Relaxed structures: TiN(001) on YAlO3(010) (orthorhombic perovskite structure)

The metal film is strained to fit the substrate, and the learned potential PET-MAD placed it. DFT then relaxed the substrate's upper half and the film's two nearest planes, with the rest of the film rigid.

The interface (32 Al, 52 N, 96 O, 52 Ti and 32 Y atoms), relaxed in r2SCAN+rVV10:
264
Lattice="10.337 0 0 0 10.6209 0 0 0 34.5459" pbc="T T F"
O 2.611 0.68 5.5
O 7.779 0.68 5.5
O 2.611 5.991 5.5
O 7.779 5.991 5.5
Al 2.861 2.301 5.73
Al 8.029 2.301 5.73
Al 2.861 7.611 5.73
Al 8.029 7.611 5.73
O 4.263 3.211 5.828
O 9.431 3.211 5.828
O 4.263 8.521 5.828
O 9.431 8.521 5.828
O 2.119 2.796 7.29
O 7.288 2.796 7.29
O 2.119 8.107 7.29
O 7.288 8.107 7.29
Y 2.614 5.021 7.372
Y 7.783 5.021 7.372
Y 2.614 10.331 7.372
Y 7.783 10.331 7.372
O 0.429 0.174 7.537
O 5.597 0.174 7.537
O 0.429 5.485 7.537
O 5.597 5.485 7.537
Y 0.009 2.385 7.584
Y 5.178 2.385 7.584
Y 0.009 7.695 7.584
Y 5.178 7.695 7.584
O 3.587 1.106 8.958
O 8.756 1.106 8.958
O 4.065 3.738 9.005
O 9.233 3.738 9.005
O 3.587 6.417 8.958
O 8.756 6.417 8.958
O 4.065 9.049 9.005
O 9.233 9.049 9.005
Al 5.154 5.301 9.292
Al 10.322 5.301 9.292
Al 5.154 10.612 9.292
Al 10.322 10.612 9.292
Al 2.595 2.661 9.37
Al 7.763 2.661 9.37
Al 2.595 7.971 9.37
Al 7.763 7.971 9.37
O 1.494 4.165 9.636
O 6.662 4.165 9.636
O 1.494 9.476 9.636
O 6.662 9.476 9.636
O 1.072 1.573 9.689
O 6.24 1.573 9.689
O 1.072 6.883 9.689
O 6.24 6.883 9.689
Y 2.508 0.27 11.145
Y 7.677 0.27 11.145
Y 2.508 5.581 11.145
Y 7.677 5.581 11.145
O 3.026 2.537 11.182
O 8.195 2.537 11.182
Y 0.062 2.936 11.189
Y 5.23 2.936 11.189
O 4.732 5.204 11.152
O 9.9 5.204 11.152
O 3.026 7.848 11.182
O 8.195 7.848 11.182
Y 0.062 8.246 11.189
Y 5.23 8.246 11.189
O 4.732 10.515 11.152
O 9.9 10.515 11.152
O 1.067 1.557 12.687
O 6.235 1.557 12.687
O 1.517 4.212 12.687
O 6.686 4.212 12.687
O 1.067 6.868 12.687
O 6.235 6.868 12.687
O 1.517 9.523 12.687
O 6.686 9.523 12.687
Al 0 0 13.011
Al 5.168 0 13.011
Al 2.584 2.655 13.011
Al 7.753 2.655 13.011
Al 0 5.311 13.011
Al 5.168 5.311 13.011
Al 2.584 7.966 13.011
Al 7.753 7.966 13.011
O 3.659 1.106 13.334
O 8.812 1.107 13.349
O 9.256 3.744 13.337
O 8.817 6.408 13.323
O 4.115 9.07 13.327
O 9.275 9.068 13.328
O 4.097 3.762 13.365
O 3.67 6.404 13.352
O 0.443 0.161 14.825
O 0.381 5.352 14.817
O 5.669 5.374 14.848
Y 5.129 7.678 14.817
Y 10.257 7.659 14.84
O 2.172 8.058 14.807
Y 2.659 10.351 14.826
O 5.617 0.156 14.879
Y 5.104 2.402 14.903
Y 10.226 2.402 14.924
O 2.151 2.782 14.879
O 7.303 2.769 14.945
Y 7.885 5.013 14.859
Y 2.603 5.063 14.883
O 7.32 8.096 14.859
Y 7.815 10.361 14.874
O 8.848 6.437 16.332
O 4.102 9.075 16.31
O 9.287 9.093 16.345
O 8.812 1.042 16.43
O 3.653 1.112 16.359
O 9.2 3.798 16.425
O 3.762 6.404 16.384
O 4.116 3.822 16.521
Al 5.28 5.283 16.625
Al 2.535 7.96 16.616
Al 0.016 10.594 16.615
Al 5.214 0.023 16.733
Al 2.515 2.684 16.71
Al 10.319 5.275 16.692
Al 7.758 7.989 16.724
O 1.086 6.813 16.803
Al 7.763 2.649 16.92
O 1.513 9.547 16.892
O 1.5 4.239 16.985
O 6.267 6.823 17.017
O 0.957 1.544 17.092
O 6.689 9.547 17.065
O 6.185 1.57 17.216
O 6.615 4.219 17.339
Y 4.955 8.147 18.278
Y 2.527 0.298 18.385
O 2.814 7.808 18.393
Y 0.066 7.988 18.424
O 2.873 2.532 18.467
Y 2.563 5.578 18.501
O 8.225 7.895 18.484
O 10.002 5.453 18.573
O 4.645 10.382 18.559
Y 7.853 0.182 18.72
O 8.333 2.399 18.654
Y 5.001 2.796 18.725
Y 7.774 5.73 18.698
Y 0.211 2.914 18.932
O 10.124 10.129 18.915
O 4.696 5.683 19.189
O 1.544 4.415 20.068
O 4.376 1.629 20.444
Al 0.239 5.571 20.433
O 0.729 7.289 20.371
O 2.367 10.176 20.398
Al 4.812 10.434 20.42
O 6.596 0.1 20.451
O 0.242 1.465 20.541
O 6.994 6.467 20.523
O 4.902 8.385 20.467
Al 0.607 10.38 20.505
Al 5.274 6.595 20.638
Ti 4.069 1.952 22.344
N 0.418 9.727 22.275
N 4.48 10.471 22.389
Ti 6.524 0.304 22.544
N 3.652 3.966 22.52
N 5.187 6.38 22.479
Ti 7.267 6.805 22.547
Ti 0.854 7.625 22.463
Ti 2.469 10.085 22.543
N 8.453 0.729 22.614
Ti 0.061 1.257 22.624
N 2.099 1.549 22.644
N 6.055 2.336 22.624
N 9.996 3.19 22.64
Ti 1.679 3.59 22.621
N 1.224 5.607 22.586
N 9.198 7.244 22.631
N 2.832 8.037 22.615
Ti 4.86 8.459 22.645
N 6.855 8.845 22.636
Ti 8.021 2.752 22.739
N 7.595 4.761 22.66
Ti 9.546 5.154 22.712
Ti 3.178 5.989 22.747
Ti 8.792 9.269 22.725
Ti 5.635 4.322 22.752
Ti 0.495 9.705 24.645
Ti 4.449 10.502 24.609
N 6.44 0.286 24.715
N 0.089 1.121 24.735
Ti 2.09 1.513 24.721
N 4.056 1.917 24.692
N 8.021 2.747 24.745
N 1.664 3.57 24.718
Ti 3.64 3.94 24.731
N 5.627 4.374 24.745
Ti 1.239 5.632 24.731
N 3.243 6.013 24.739
Ti 5.236 6.445 24.69
N 7.225 6.832 24.725
Ti 9.21 7.242 24.738
N 0.859 7.663 24.695
Ti 2.84 8.079 24.729
N 4.835 8.473 24.74
Ti 6.826 8.871 24.744
N 8.828 9.287 24.73
N 2.473 10.107 24.702
Ti 8.429 0.7 24.751
Ti 6.02 2.308 24.763
Ti 10.033 3.155 24.76
Ti 7.618 4.801 24.783
N 9.608 5.203 24.788
Ti 6.437 0.299 26.889
N 8.425 0.708 26.889
Ti 0.076 1.116 26.889
N 2.064 1.525 26.889
Ti 4.051 1.933 26.889
N 6.039 2.342 26.889
Ti 8.027 2.75 26.889
N 10.015 3.159 26.889
Ti 1.666 3.567 26.889
N 3.654 3.976 26.889
Ti 5.642 4.384 26.889
N 7.63 4.793 26.889
Ti 9.617 5.201 26.889
N 1.268 5.61 26.889
Ti 3.256 6.018 26.889
N 5.244 6.427 26.889
Ti 7.232 6.835 26.889
N 9.22 7.244 26.889
Ti 0.871 7.652 26.889
N 2.859 8.061 26.889
Ti 4.847 8.469 26.889
N 6.835 8.878 26.889
Ti 8.822 9.286 26.889
N 0.473 9.695 26.889
Ti 2.461 10.103 26.889
N 4.449 10.512 26.889
N 6.437 0.299 29.002
Ti 8.425 0.708 29.002
N 0.076 1.116 29.002
Ti 2.064 1.525 29.002
N 4.051 1.933 29.002
Ti 6.039 2.342 29.002
N 8.027 2.75 29.002
Ti 10.015 3.159 29.002
N 1.666 3.567 29.002
Ti 3.654 3.976 29.002
N 5.642 4.384 29.002
Ti 7.63 4.793 29.002
N 9.617 5.201 29.002
Ti 1.268 5.61 29.002
N 3.256 6.018 29.002
Ti 5.244 6.427 29.002
N 7.232 6.835 29.002
Ti 9.22 7.244 29.002
N 0.871 7.652 29.002
Ti 2.859 8.061 29.002
N 4.847 8.469 29.002
Ti 6.834 8.878 29.002
N 8.822 9.286 29.002
Ti 0.473 9.695 29.002
N 2.461 10.103 29.002
Ti 4.449 10.512 29.002

The substrate's slab alone (32 Al, 96 O and 32 Y atoms), relaxed in r2SCAN+rVV10:
160
Lattice="10.337 0 0 0 10.6209 0 0 0 34.5459" pbc="T T F"
O 2.611 0.68 5.5
O 7.779 0.68 5.5
O 2.611 5.991 5.5
O 7.779 5.991 5.5
Al 2.861 2.301 5.73
Al 8.029 2.301 5.73
Al 2.861 7.611 5.73
Al 8.029 7.611 5.73
O 4.263 3.211 5.828
O 9.431 3.211 5.828
O 4.263 8.521 5.828
O 9.431 8.521 5.828
O 2.119 2.796 7.29
O 7.288 2.796 7.29
O 2.119 8.107 7.29
O 7.288 8.107 7.29
Y 2.614 5.021 7.372
Y 7.783 5.021 7.372
Y 2.614 10.331 7.372
Y 7.783 10.331 7.372
O 0.429 0.174 7.537
O 5.597 0.174 7.537
O 0.429 5.485 7.537
O 5.597 5.485 7.537
Y 0.009 2.385 7.584
Y 5.178 2.385 7.584
Y 0.009 7.695 7.584
Y 5.178 7.695 7.584
O 3.587 1.106 8.958
O 8.756 1.106 8.958
O 4.065 3.738 9.005
O 9.233 3.738 9.005
O 3.587 6.417 8.958
O 8.756 6.417 8.958
O 4.065 9.049 9.005
O 9.233 9.049 9.005
Al 5.154 5.301 9.292
Al 10.322 5.301 9.292
Al 5.154 10.612 9.292
Al 10.322 10.612 9.292
Al 2.595 2.661 9.37
Al 7.763 2.661 9.37
Al 2.595 7.971 9.37
Al 7.763 7.971 9.37
O 1.494 4.165 9.636
O 6.662 4.165 9.636
O 1.494 9.476 9.636
O 6.662 9.476 9.636
O 1.072 1.573 9.689
O 6.24 1.573 9.689
O 1.072 6.883 9.689
O 6.24 6.883 9.689
Y 2.508 0.27 11.145
Y 7.677 0.27 11.145
Y 2.508 5.581 11.145
Y 7.677 5.581 11.145
O 3.026 2.537 11.182
O 8.195 2.537 11.182
Y 0.062 2.936 11.189
Y 5.23 2.936 11.189
O 4.732 5.204 11.152
O 9.9 5.204 11.152
O 3.026 7.848 11.182
O 8.195 7.848 11.182
Y 0.062 8.246 11.189
Y 5.23 8.246 11.189
O 4.732 10.515 11.152
O 9.9 10.515 11.152
O 1.067 1.557 12.687
O 6.235 1.557 12.687
O 1.517 4.212 12.687
O 6.686 4.212 12.687
O 1.067 6.868 12.687
O 6.235 6.868 12.687
O 1.517 9.523 12.687
O 6.686 9.523 12.687
Al 0 0 13.011
Al 5.168 0 13.011
Al 2.584 2.655 13.011
Al 7.753 2.655 13.011
Al 0 5.311 13.011
Al 5.168 5.311 13.011
Al 2.584 7.966 13.011
Al 7.753 7.966 13.011
O 3.655 1.099 13.339
O 8.824 1.103 13.327
O 4.101 3.757 13.347
O 9.27 3.755 13.337
O 3.655 6.41 13.339
O 8.824 6.413 13.326
O 4.101 9.067 13.346
O 9.27 9.066 13.336
O 0.444 0.118 14.839
O 5.611 0.114 14.837
Y 2.636 5.031 14.843
Y 7.829 5.031 14.824
O 0.442 5.428 14.838
O 5.614 5.428 14.834
Y 2.638 10.34 14.844
Y 7.828 10.342 14.825
Y 5.093 2.384 14.879
Y 10.261 2.383 14.879
O 2.16 2.755 14.873
O 7.302 2.765 14.868
Y 5.095 7.699 14.877
Y 10.26 7.694 14.877
O 2.159 8.066 14.873
O 7.305 8.075 14.867
O 8.821 1.096 16.311
O 8.819 6.406 16.311
O 9.244 9.119 16.35
O 3.665 1.066 16.361
O 4.08 3.796 16.42
O 9.24 3.808 16.351
O 3.665 6.379 16.36
O 4.08 9.102 16.424
Al 5.197 5.298 16.621
Al 5.197 10.607 16.631
Al 2.553 2.647 16.728
Al 7.751 2.676 16.732
Al 10.333 5.307 16.665
Al 2.55 7.957 16.729
Al 7.755 7.989 16.733
Al 0.001 10.618 16.668
O 1.489 4.229 17.007
O 6.636 4.223 17.031
O 1.496 9.543 17.014
O 6.638 9.528 17.026
O 1.006 1.549 17.057
O 6.167 1.541 17.07
O 1.003 6.859 17.053
O 6.169 6.85 17.069
Y 7.752 0.296 18.431
Y 7.747 5.613 18.433
Y 2.616 0.241 18.468
O 2.976 2.462 18.49
O 8.207 2.498 18.477
Y 2.605 5.538 18.462
O 2.965 7.764 18.495
O 8.216 7.811 18.478
Y 5.141 2.929 18.629
O 9.85 5.18 18.647
Y 5.126 8.222 18.617
O 9.852 10.488 18.648
Y 0.083 2.952 18.677
Y 0.096 8.262 18.682
O 4.72 5.145 18.869
O 4.74 10.442 18.855
O 1.542 4.601 20.103
O 1.548 9.931 20.109
Al 0.203 0.302 20.244
Al 0.205 5.607 20.244
O 7.006 4.95 20.309
O 7.032 10.313 20.329
Al 5.529 0.417 20.364
Al 5.524 5.724 20.369
O 0.059 1.923 20.517
O 5.136 2.024 20.529
O 0.075 7.229 20.521
O 5.186 7.342 20.527

The substrate's slab alone (32 Al, 96 O and 32 Y atoms), relaxed in r2SCAN+rVV10:
160
Lattice="10.337 0 0 0 10.6209 0 0 0 34.5459" pbc="T T F"
O 2.611 0.68 5.5
O 7.779 0.68 5.5
O 2.611 5.991 5.5
O 7.779 5.991 5.5
Al 2.861 2.301 5.73
Al 8.029 2.301 5.73
Al 2.861 7.611 5.73
Al 8.029 7.611 5.73
O 4.263 3.211 5.828
O 9.431 3.211 5.828
O 4.263 8.521 5.828
O 9.431 8.521 5.828
O 2.119 2.796 7.29
O 7.288 2.796 7.29
O 2.119 8.107 7.29
O 7.288 8.107 7.29
Y 2.614 5.021 7.372
Y 7.783 5.021 7.372
Y 2.614 10.331 7.372
Y 7.783 10.331 7.372
O 0.429 0.174 7.537
O 5.597 0.174 7.537
O 0.429 5.485 7.537
O 5.597 5.485 7.537
Y 0.009 2.385 7.584
Y 5.178 2.385 7.584
Y 0.009 7.695 7.584
Y 5.178 7.695 7.584
O 3.587 1.106 8.958
O 8.756 1.106 8.958
O 4.065 3.738 9.005
O 9.233 3.738 9.005
O 3.587 6.417 8.958
O 8.756 6.417 8.958
O 4.065 9.049 9.005
O 9.233 9.049 9.005
Al 5.154 5.301 9.292
Al 10.322 5.301 9.292
Al 5.154 10.612 9.292
Al 10.322 10.612 9.292
Al 2.595 2.661 9.37
Al 7.763 2.661 9.37
Al 2.595 7.971 9.37
Al 7.763 7.971 9.37
O 1.494 4.165 9.636
O 6.662 4.165 9.636
O 1.494 9.476 9.636
O 6.662 9.476 9.636
O 1.072 1.573 9.689
O 6.24 1.573 9.689
O 1.072 6.883 9.689
O 6.24 6.883 9.689
Y 2.508 0.27 11.145
Y 7.677 0.27 11.145
Y 2.508 5.581 11.145
Y 7.677 5.581 11.145
O 3.026 2.537 11.182
O 8.195 2.537 11.182
Y 0.062 2.936 11.189
Y 5.23 2.936 11.189
O 4.732 5.204 11.152
O 9.9 5.204 11.152
O 3.026 7.848 11.182
O 8.195 7.848 11.182
Y 0.062 8.246 11.189
Y 5.23 8.246 11.189
O 4.732 10.515 11.152
O 9.9 10.515 11.152
O 1.067 1.557 12.687
O 6.235 1.557 12.687
O 1.517 4.212 12.687
O 6.686 4.212 12.687
O 1.067 6.868 12.687
O 6.235 6.868 12.687
O 1.517 9.523 12.687
O 6.686 9.523 12.687
Al 0 0 13.011
Al 5.168 0 13.011
Al 2.584 2.655 13.011
Al 7.753 2.655 13.011
Al 0 5.311 13.011
Al 5.168 5.311 13.011
Al 2.584 7.966 13.011
Al 7.753 7.966 13.011
O 3.651 1.098 13.334
O 8.82 1.098 13.334
O 4.101 3.753 13.334
O 9.27 3.753 13.334
O 3.651 6.409 13.334
O 8.82 6.409 13.334
O 4.101 9.064 13.334
O 9.27 9.064 13.334
O 0.442 0.116 14.837
O 5.611 0.116 14.837
Y 2.646 5.028 14.831
Y 7.814 5.028 14.831
O 0.442 5.427 14.837
O 5.611 5.427 14.837
Y 2.646 10.339 14.831
Y 7.814 10.339 14.831
Y 5.093 2.383 14.875
Y 10.261 2.383 14.875
O 2.147 2.76 14.868
O 7.316 2.76 14.868
Y 5.093 7.694 14.875
Y 10.261 7.694 14.875
O 2.147 8.07 14.868
O 7.316 8.07 14.868
O 3.656 1.08 16.329
O 8.824 1.08 16.329
O 3.656 6.39 16.329
O 8.824 6.39 16.329
O 4.078 3.798 16.382
O 9.246 3.798 16.382
O 4.078 9.108 16.382
O 9.246 9.108 16.382
Al 0.01 5.302 16.648
Al 5.178 5.302 16.648
Al 0.01 10.612 16.648
Al 5.178 10.612 16.648
Al 2.57 2.661 16.726
Al 7.739 2.661 16.726
Al 2.57 7.972 16.726
Al 7.739 7.972 16.726
O 1.48 4.224 17.013
O 6.649 4.224 17.013
O 1.48 9.535 17.013
O 6.649 9.535 17.013
O 1.003 1.546 17.061
O 6.172 1.546 17.061
O 1.003 6.856 17.061
O 6.172 6.856 17.061
Y 2.593 0.266 18.434
Y 7.761 0.266 18.434
Y 2.593 5.576 18.434
Y 7.761 5.576 18.434
O 3.014 2.477 18.48
O 8.182 2.477 18.48
O 3.014 7.787 18.48
O 8.182 7.787 18.48
Y 0.033 2.94 18.647
Y 5.201 2.94 18.647
Y 0.033 8.251 18.647
Y 5.201 8.251 18.647
O 4.702 5.165 18.727
O 9.871 5.165 18.727
O 4.702 10.476 18.727
O 9.871 10.476 18.727
O 1.675 4.742 20.184
O 6.843 4.742 20.184
O 1.675 10.053 20.184
O 6.843 10.053 20.184
Al 0.276 0.346 20.286
Al 5.445 0.346 20.286
Al 0.276 5.657 20.286
Al 5.445 5.657 20.286
O 0.031 1.967 20.517
O 5.199 1.967 20.517
O 0.031 7.277 20.517
O 5.199 7.277 20.517

The strained film alone (52 N and 52 Ti atoms), relaxed in r2SCAN+rVV10:
104
Lattice="10.337 0 0 0 10.6209 0 0 0 34.5459" pbc="T T F"
N 8.434 0.03 22.606
N 2.073 0.847 22.606
N 6.048 1.664 22.606
N 10.024 2.481 22.606
N 3.663 3.298 22.606
N 7.639 4.115 22.606
N 1.277 4.932 22.606
N 5.253 5.749 22.606
N 9.229 6.566 22.606
N 2.868 7.383 22.606
N 6.844 8.2 22.606
N 0.482 9.017 22.606
N 4.458 9.834 22.606
Ti 0.085 0.438 22.778
Ti 4.061 1.255 22.778
Ti 8.037 2.072 22.778
Ti 1.675 2.889 22.778
Ti 5.651 3.706 22.778
Ti 9.627 4.523 22.778
Ti 3.266 5.34 22.778
Ti 7.241 6.157 22.778
Ti 0.88 6.974 22.778
Ti 4.856 7.791 22.778
Ti 8.832 8.608 22.778
Ti 2.47 9.425 22.778
Ti 6.446 10.242 22.778
Ti 8.434 0.03 24.798
N 0.085 0.439 24.804
Ti 2.073 0.847 24.798
N 4.06 1.256 24.804
Ti 6.048 1.664 24.798
N 8.036 2.072 24.804
Ti 10.024 2.481 24.798
N 1.675 2.89 24.804
Ti 3.663 3.298 24.798
N 5.651 3.707 24.804
Ti 7.639 4.115 24.798
N 9.627 4.524 24.804
Ti 1.277 4.932 24.798
N 3.265 5.34 24.804
Ti 5.253 5.749 24.798
N 7.241 6.158 24.804
Ti 9.229 6.566 24.798
N 0.88 6.974 24.804
Ti 2.868 7.383 24.798
N 4.856 7.792 24.804
Ti 6.843 8.2 24.798
N 8.831 8.608 24.804
Ti 0.482 9.017 24.798
N 2.47 9.425 24.804
Ti 4.458 9.834 24.798
N 6.446 10.243 24.804
N 8.434 0.029 26.957
Ti 0.084 0.438 26.957
N 2.072 0.846 26.957
Ti 4.06 1.255 26.957
N 6.048 1.663 26.957
Ti 8.036 2.072 26.957
N 10.024 2.48 26.957
Ti 1.675 2.889 26.957
N 3.663 3.297 26.957
Ti 5.65 3.705 26.957
N 7.638 4.114 26.957
Ti 9.626 4.523 26.957
N 1.277 4.931 26.957
Ti 3.265 5.34 26.957
N 5.253 5.748 26.957
Ti 7.241 6.157 26.957
N 9.229 6.565 26.957
Ti 0.88 6.974 26.957
N 2.867 7.382 26.957
Ti 4.855 7.79 26.957
N 6.843 8.199 26.957
Ti 8.831 8.608 26.957
N 0.482 9.016 26.957
Ti 2.47 9.425 26.957
N 4.458 9.833 26.957
Ti 6.446 10.242 26.957
Ti 8.433 0.029 29.07
N 0.084 0.438 29.07
Ti 2.072 0.846 29.07
N 4.06 1.255 29.07
Ti 6.048 1.663 29.07
N 8.036 2.072 29.07
Ti 10.024 2.48 29.07
N 1.675 2.889 29.07
Ti 3.663 3.297 29.07
N 5.65 3.705 29.07
Ti 7.638 4.114 29.07
N 9.626 4.523 29.07
Ti 1.277 4.931 29.07
N 3.265 5.34 29.07
Ti 5.253 5.748 29.07
N 7.241 6.157 29.07
Ti 9.229 6.565 29.07
N 0.88 6.974 29.07
Ti 2.867 7.382 29.07
N 4.855 7.79 29.07
Ti 6.843 8.199 29.07
N 8.831 8.608 29.07
Ti 0.482 9.016 29.07
N 2.47 9.425 29.07
Ti 4.458 9.833 29.07
N 6.446 10.242 29.07
